Relaxed structures: Pm-3m K3OI(100) on I4/mmm Sr4As2O(001)

4 cells of K3OI(100) on 5 of Sr4As2O(001), with [001] along [2-10]; the film is strained by +2.9% and +2.9% in the plane and −1.0% along its normal. The learned potential PET-MAD placed the film on the substrate, for up to three pairs of terminations. DFT then relaxed up to 6 Å on each side of the interface, with the rest of the substrate held and the rest of the film rigid, and the same atoms of each slab alone.

The interface (30 As, 16 I, 48 K, 31 O and 60 Sr atoms), relaxed in r2SCAN+rVV10:
185
Lattice="4.8388 9.6777 0 -9.6777 4.8388 0 0 0 56" pbc="T T F"
Sr 0.001 0.007 6.734
Sr -4.838 4.846 6.734
Sr 0.001 4.846 6.734
Sr -4.838 9.684 6.734
Sr 0.001 9.684 6.734
As -2.423 2.415 7.267
As -7.262 7.254 7.267
As -2.423 7.254 7.267
As 2.415 7.254 7.267
As -2.423 12.093 7.267
O -4.839 4.838 9.338
O 0 4.838 9.338
O -4.839 9.676 9.338
O 0 9.676 9.338
O 4.839 9.676 9.338
Sr -4.842 2.42 9.467
Sr -0.003 2.42 9.467
Sr -7.26 4.838 9.464
Sr -2.421 4.838 9.464
Sr 2.418 4.838 9.464
Sr -4.842 7.259 9.467
Sr -0.003 7.259 9.467
Sr -2.421 9.677 9.464
Sr 2.418 9.677 9.464
Sr -4.841 12.098 9.467
As -2.419 2.419 11.723
As -7.258 7.258 11.723
As -2.419 7.258 11.723
As 2.419 7.258 11.723
As -2.419 12.097 11.723
Sr 0 0 12.333
Sr -4.839 4.839 12.333
Sr 0 4.839 12.333
Sr -4.839 9.678 12.333
Sr 0 9.678 12.333
Sr -2.419 2.419 14.835
Sr -7.258 7.258 14.835
Sr -2.419 7.258 14.835
Sr 2.419 7.258 14.835
Sr -2.419 12.097 14.835
As 0 0 15.444
As -4.839 4.839 15.444
As 0 4.839 15.444
As -4.839 9.678 15.444
As 0 9.678 15.444
Sr -4.839 2.419 17.659
O -2.419 2.419 17.659
Sr 0 2.419 17.659
Sr -7.258 4.839 17.659
Sr -2.419 4.839 17.659
Sr 2.419 4.839 17.659
O -7.258 7.258 17.659
Sr -4.839 7.258 17.659
O -2.419 7.258 17.659
Sr 0 7.258 17.659
O 2.419 7.258 17.659
Sr -2.419 9.678 17.659
Sr 2.419 9.678 17.659
Sr -4.839 12.097 17.659
O -2.419 12.097 17.659
As 0 0 19.874
As -4.839 4.839 19.874
As 0 4.839 19.874
As -4.839 9.678 19.874
As 0 9.678 19.874
Sr -2.419 2.419 20.484
Sr -7.258 7.258 20.484
Sr -2.419 7.258 20.484
Sr 2.419 7.258 20.484
Sr -2.419 12.097 20.484
Sr 0 0 22.986
Sr -4.839 4.839 22.986
Sr 0 4.839 22.986
Sr -4.839 9.678 22.986
Sr 0 9.678 22.986
As -2.419 2.419 23.596
As -7.258 7.258 23.596
As -2.419 7.258 23.596
As 2.419 7.258 23.596
As -2.419 12.097 23.596
O -4.816 4.836 25.634
O -0.002 4.817 25.634
Sr 2.385 4.829 25.642
Sr -4.828 7.224 25.642
Sr -2.384 9.688 25.641
O 0.004 9.7 25.637
O 4.819 9.681 25.636
Sr -4.848 12.132 25.64
O -4.838 9.678 25.737
Sr -0.008 2.389 25.88
Sr -4.829 2.451 25.878
Sr -7.257 4.839 25.914
Sr -2.388 4.83 25.879
Sr 0.001 7.258 25.912
Sr 2.39 9.687 25.878
As 2.427 7.087 28.005
As -7.083 7.265 28.009
As -2.425 7.433 28.006
As -2.591 12.088 28.004
Sr -4.836 9.679 28.174
As -2.414 2.42 28.368
Sr 0.561 4.59 28.829
Sr -4.582 5.399 28.83
Sr -0.552 9.928 28.824
Sr -5.087 13.958 28.825
K 0.018 1.789 31.064
K -4.806 3.043 31.061
O 0.848 4.274 31.104
K -1.779 4.838 31.08
O -4.261 5.68 31.105
O 4.279 8.838 31.101
K 1.8 9.684 31.07
O -0.829 10.249 31.101
K 2.461 6.395 31.217
K -6.378 7.293 31.22
K -2.438 8.129 31.217
K -3.268 12.078 31.217
I -4.826 9.683 33.632
K 1.098 3.885 33.724
K -3.875 5.931 33.724
K 3.891 8.593 33.723
K -1.081 10.64 33.722
I -2.408 2.421 33.791
I -7.252 4.849 33.833
I 0.011 7.263 33.832
K 0.01 1.215 36.304
K -4.829 3.635 36.304
O 1.22 3.635 36.304
K -1.2 4.845 36.304
O -3.619 6.054 36.304
K 2.429 6.054 36.304
K -6.039 7.264 36.304
K -2.41 8.474 36.304
O 3.639 8.474 36.304
K 1.22 9.683 36.304
O -1.2 10.893 36.304
K -3.619 12.103 36.304
I -2.41 2.425 38.908
K 1.22 3.635 38.908
I -7.249 4.845 38.908
K -3.619 6.054 38.908
I 0.01 7.264 38.908
K 3.639 8.474 38.908
I -4.829 9.683 38.908
K -1.2 10.893 38.908
K 0.01 1.215 41.511
K -4.829 3.635 41.511
O 1.22 3.635 41.511
K -1.2 4.845 41.511
O -3.619 6.054 41.511
K 2.429 6.054 41.511
K -6.039 7.264 41.511
K -2.41 8.474 41.511
O 3.639 8.474 41.511
K 1.22 9.683 41.511
O -1.2 10.893 41.511
K -3.619 12.103 41.511
I -2.41 2.425 44.115
K 1.22 3.635 44.115
I -7.249 4.845 44.115
K -3.619 6.054 44.115
I 0.01 7.264 44.115
K 3.639 8.474 44.115
I -4.829 9.683 44.115
K -1.2 10.893 44.115
K 0.006 1.217 46.675
K -4.832 3.636 46.675
O 1.22 3.636 46.742
K -1.189 4.846 46.679
O -3.619 6.055 46.742
K 2.426 6.055 46.675
K -6.028 7.266 46.679
K -2.413 8.475 46.675
O 3.639 8.475 46.742
K 1.231 9.685 46.679
O -1.2 10.894 46.742
K -3.608 12.104 46.679
I -2.41 2.423 49.097
I -7.249 4.843 49.097
I 0.009 7.262 49.097
I -4.83 9.682 49.097
K 1.223 3.63 49.235
K -3.616 6.05 49.235
K 3.642 8.469 49.235
K -1.196 10.889 49.235

The strained slab of Pm-3m K3OI(100) alone (16 I, 48 K and 16 O atoms), relaxed in r2SCAN+rVV10:
80
Lattice="4.8388 9.6777 0 -9.6777 4.8388 0 0 0 32" pbc="T T F"
K 0.013 1.213 6.898
K -4.827 3.636 6.902
K -1.2 4.843 6.906
K 2.43 6.053 6.905
K -6.038 7.262 6.91
K -2.407 8.474 6.898
K 1.222 9.681 6.91
K -3.62 12.097 6.906
O 1.219 3.632 7.037
O -3.619 6.052 7.037
O 3.639 8.47 7.038
O -1.2 10.89 7.037
I -2.409 2.426 9.524
I -7.249 4.845 9.525
I 0.01 7.265 9.523
I -4.829 9.683 9.525
K 1.21 3.629 9.579
K -3.624 6.054 9.58
K 3.638 8.472 9.58
K -1.203 10.889 9.579
K 0.01 1.221 12.175
K -4.829 3.64 12.175
O 1.22 3.64 12.175
K -1.2 4.85 12.175
O -3.619 6.06 12.175
K 2.429 6.06 12.175
K -6.038 7.269 12.175
K -2.409 8.479 12.175
O 3.639 8.479 12.175
K 1.22 9.689 12.175
O -1.2 10.899 12.175
K -3.619 12.108 12.175
I -2.409 2.431 14.779
K 1.22 3.64 14.779
I -7.248 4.85 14.779
K -3.619 6.06 14.779
I 0.01 7.269 14.779
K 3.639 8.479 14.779
I -4.829 9.689 14.779
K -1.2 10.899 14.779
K 0.01 1.221 17.382
K -4.829 3.64 17.382
O 1.22 3.64 17.382
K -1.2 4.85 17.382
O -3.619 6.06 17.382
K 2.429 6.06 17.382
K -6.038 7.269 17.382
K -2.409 8.479 17.382
O 3.639 8.479 17.382
K 1.22 9.689 17.382
O -1.2 10.899 17.382
K -3.619 12.108 17.382
I -2.409 2.431 19.986
K 1.22 3.64 19.986
I -7.248 4.85 19.986
K -3.619 6.06 19.986
I 0.01 7.269 19.986
K 3.639 8.479 19.986
I -4.829 9.689 19.986
K -1.2 10.899 19.986
K 0.007 1.222 22.546
K -4.832 3.642 22.546
K -1.188 4.852 22.549
K 2.426 6.061 22.546
K -6.027 7.271 22.549
K -2.413 8.48 22.546
K 1.231 9.691 22.549
K -3.608 12.11 22.549
O 1.22 3.641 22.613
O -3.619 6.061 22.613
O 3.639 8.48 22.613
O -1.199 10.899 22.613
I -2.41 2.429 24.968
I -7.249 4.848 24.968
I 0.01 7.268 24.968
I -4.829 9.687 24.968
K 1.223 3.636 25.106
K -3.616 6.055 25.106
K 3.643 8.475 25.106
K -1.196 10.894 25.106

The interface (30 As, 16 I, 48 K, 31 O and 60 Sr atoms), relaxed in r2SCAN+rVV10:
185
Lattice="4.8388 9.6777 0 -9.6777 4.8388 0 0 0 57.6" pbc="T T F"
Sr 0.001 0.007 7.215
Sr -4.838 4.846 7.215
Sr 0.001 4.846 7.215
Sr -4.838 9.684 7.215
Sr 0.001 9.684 7.215
As -2.423 2.415 7.748
As -7.262 7.254 7.748
As -2.423 7.254 7.748
As 2.415 7.254 7.748
As -2.423 12.093 7.748
O -4.839 4.838 9.819
O 0 4.838 9.819
O -4.839 9.676 9.819
O 0 9.676 9.819
O 4.839 9.676 9.819
Sr -4.842 2.42 9.948
Sr -0.003 2.42 9.948
Sr -7.26 4.838 9.945
Sr -2.421 4.838 9.945
Sr 2.418 4.838 9.945
Sr -4.842 7.259 9.948
Sr -0.003 7.259 9.948
Sr -2.421 9.677 9.945
Sr 2.418 9.677 9.945
Sr -4.841 12.098 9.948
As -2.419 2.419 12.204
As -7.258 7.258 12.204
As -2.419 7.258 12.204
As 2.419 7.258 12.204
As -2.419 12.097 12.204
Sr 0 0 12.814
Sr -4.839 4.839 12.814
Sr 0 4.839 12.814
Sr -4.839 9.678 12.814
Sr 0 9.678 12.814
Sr -2.419 2.419 15.316
Sr -7.258 7.258 15.316
Sr -2.419 7.258 15.316
Sr 2.419 7.258 15.316
Sr -2.419 12.097 15.316
As 0 0 15.926
As -4.839 4.839 15.926
As 0 4.839 15.926
As -4.839 9.678 15.926
As 0 9.678 15.926
Sr -4.839 2.419 18.14
O -2.419 2.419 18.14
Sr 0 2.419 18.14
Sr -7.258 4.839 18.14
Sr -2.419 4.839 18.14
Sr 2.419 4.839 18.14
O -7.258 7.258 18.14
Sr -4.839 7.258 18.14
O -2.419 7.258 18.14
Sr 0 7.258 18.14
O 2.419 7.258 18.14
Sr -2.419 9.678 18.14
Sr 2.419 9.678 18.14
Sr -4.839 12.097 18.14
O -2.419 12.097 18.14
As 0 0 20.355
As -4.839 4.839 20.355
As 0 4.839 20.355
As -4.839 9.678 20.355
As 0 9.678 20.355
Sr -2.419 2.419 20.965
Sr -7.258 7.258 20.965
Sr -2.419 7.258 20.965
Sr 2.419 7.258 20.965
Sr -2.419 12.097 20.965
Sr 0 0 23.467
Sr -4.839 4.839 23.467
Sr 0 4.839 23.467
Sr -4.839 9.678 23.467
Sr 0 9.678 23.467
As -2.419 2.419 24.077
As -7.258 7.258 24.077
As -2.419 7.258 24.077
As 2.419 7.258 24.077
As -2.419 12.097 24.077
Sr -0.005 2.432 26.245
Sr 2.401 9.672 26.24
Sr -7.256 4.855 26.283
Sr 0.012 7.216 26.337
Sr -2.384 9.675 26.334
Sr -4.829 12.098 26.265
O -0.011 0.014 26.354
Sr -2.444 4.83 26.375
O -4.853 4.859 26.446
Sr -4.83 7.281 26.373
Sr -7.239 9.672 26.418
Sr -0.015 12.095 26.433
O -0.011 4.816 26.454
O 0.012 9.647 26.463
O -4.799 9.69 26.453
As -2.447 2.363 28.524
As 2.502 7.252 28.465
As -2.441 12.198 28.528
As -2.387 7.249 28.593
As -7.314 7.259 28.556
Sr -0.092 0.056 28.871
Sr -0.069 4.651 29.085
Sr -5.011 4.946 29.095
Sr 0.169 9.461 29.079
Sr -4.623 9.873 29.075
K -4.077 2.181 32.195
K -2.047 6.955 32.158
K -6.845 9.026 32.2
I -0.621 3.408 32.329
I 1.479 8.304 32.304
I -3.386 10.326 32.325
K -4.076 13.867 32.286
I -5.479 5.538 32.415
K 0.484 5.742 34.716
O -1.952 6.896 34.728
O -6.809 9.245 34.706
K -0.767 9.324 34.729
K 2.931 10.483 34.727
K -5.654 11.669 34.716
O 0.537 11.735 34.708
O -4.317 14.066 34.704
K -3.069 4.47 34.808
K -8.008 6.851 34.793
K -4.369 8.045 34.814
K -1.875 12.84 34.81
I -0.714 3.224 37.33
I -5.553 5.644 37.33
K -1.924 6.854 37.33
I 1.705 8.063 37.33
K -6.763 9.273 37.33
I -3.134 10.483 37.33
K 0.495 11.692 37.33
K -4.343 14.112 37.33
K -3.134 4.434 39.934
K 0.495 5.644 39.934
K -7.973 6.854 39.934
O -1.924 6.854 39.934
K -4.343 8.063 39.934
O -6.763 9.273 39.934
K -0.714 9.273 39.934
K 2.915 10.483 39.934
K -5.553 11.692 39.934
O 0.495 11.692 39.934
K -1.924 12.902 39.934
O -4.343 14.112 39.934
I -0.714 3.224 42.537
I -5.553 5.644 42.537
K -1.924 6.854 42.537
I 1.705 8.063 42.537
K -6.763 9.273 42.537
I -3.134 10.483 42.537
K 0.495 11.692 42.537
K -4.343 14.112 42.537
K -3.134 4.434 45.141
K 0.495 5.644 45.141
K -7.973 6.854 45.141
O -1.924 6.854 45.141
K -4.343 8.063 45.141
O -6.763 9.273 45.141
K -0.714 9.273 45.141
K 2.915 10.483 45.141
K -5.553 11.692 45.141
O 0.495 11.692 45.141
K -1.924 12.902 45.141
O -4.343 14.112 45.141
K -1.929 6.845 47.732
K -6.768 9.264 47.732
K 0.49 11.684 47.732
K -4.349 14.103 47.732
I -0.711 3.218 47.797
I -5.549 5.638 47.797
I 1.709 8.057 47.797
I -3.13 10.476 47.797
O -1.923 6.846 50.29
O -6.762 9.265 50.29
O 0.496 11.684 50.29
O -4.343 14.104 50.29
K -3.129 4.426 50.407
K 0.499 5.634 50.401
K -7.968 6.845 50.407
K -4.34 8.054 50.401
K -0.71 9.265 50.407
K 2.918 10.473 50.401
K -5.548 11.684 50.407
K -1.921 12.893 50.401

The strained slab of Pm-3m K3OI(100) alone (16 I, 48 K and 16 O atoms), relaxed in r2SCAN+rVV10:
80
Lattice="4.8388 9.6777 0 -9.6777 4.8388 0 0 0 32" pbc="T T F"
K -1.913 6.855 6.921
K -6.754 9.267 6.922
K 0.508 11.694 6.921
K -4.336 14.111 6.923
I -0.706 3.225 6.99
I -5.546 5.644 6.99
I 1.712 8.066 6.988
I -3.126 10.485 6.988
K -3.125 4.438 9.443
K 0.506 5.65 9.441
K -7.964 6.854 9.445
O -1.917 6.856 9.402
K -4.335 8.065 9.443
O -6.755 9.274 9.402
K -0.708 9.279 9.44
K 2.922 10.484 9.445
K -5.547 11.695 9.439
O 0.503 11.693 9.402
K -1.915 12.9 9.444
O -4.336 14.112 9.403
I -0.71 3.227 12.014
I -5.549 5.646 12.014
K -1.92 6.856 12.014
I 1.709 8.066 12.014
K -6.759 9.275 12.014
I -3.129 10.485 12.014
K 0.5 11.695 12.014
K -4.339 14.114 12.014
K -3.129 4.436 14.618
K 0.5 5.646 14.618
K -7.968 6.856 14.618
O -1.92 6.856 14.618
K -4.339 8.066 14.618
O -6.759 9.275 14.618
K -0.71 9.275 14.618
K 2.919 10.485 14.618
K -5.549 11.695 14.618
O 0.5 11.695 14.618
K -1.92 12.904 14.618
O -4.339 14.114 14.618
I -0.71 3.227 17.221
I -5.549 5.646 17.221
K -1.92 6.856 17.221
I 1.709 8.066 17.221
K -6.759 9.275 17.221
I -3.129 10.485 17.221
K 0.5 11.695 17.221
K -4.339 14.114 17.221
K -3.129 4.436 19.825
K 0.5 5.646 19.825
K -7.968 6.856 19.825
O -1.92 6.856 19.825
K -4.339 8.066 19.825
O -6.759 9.275 19.825
K -0.71 9.275 19.825
K 2.919 10.485 19.825
K -5.549 11.695 19.825
O 0.5 11.695 19.825
K -1.92 12.904 19.825
O -4.339 14.114 19.825
K -1.925 6.847 22.416
K -6.764 9.267 22.416
K 0.494 11.686 22.416
K -4.345 14.105 22.416
I -0.706 3.22 22.481
I -5.545 5.64 22.481
I 1.713 8.059 22.481
I -3.126 10.479 22.481
O -1.919 6.848 24.974
O -6.758 9.267 24.974
O 0.5 11.687 24.974
O -4.338 14.106 24.974
K -3.125 4.428 25.092
K 0.503 5.637 25.085
K -7.963 6.848 25.092
K -4.336 8.056 25.085
K -0.705 9.267 25.092
K 2.922 10.476 25.085
K -5.544 11.686 25.092
K -1.917 12.895 25.085
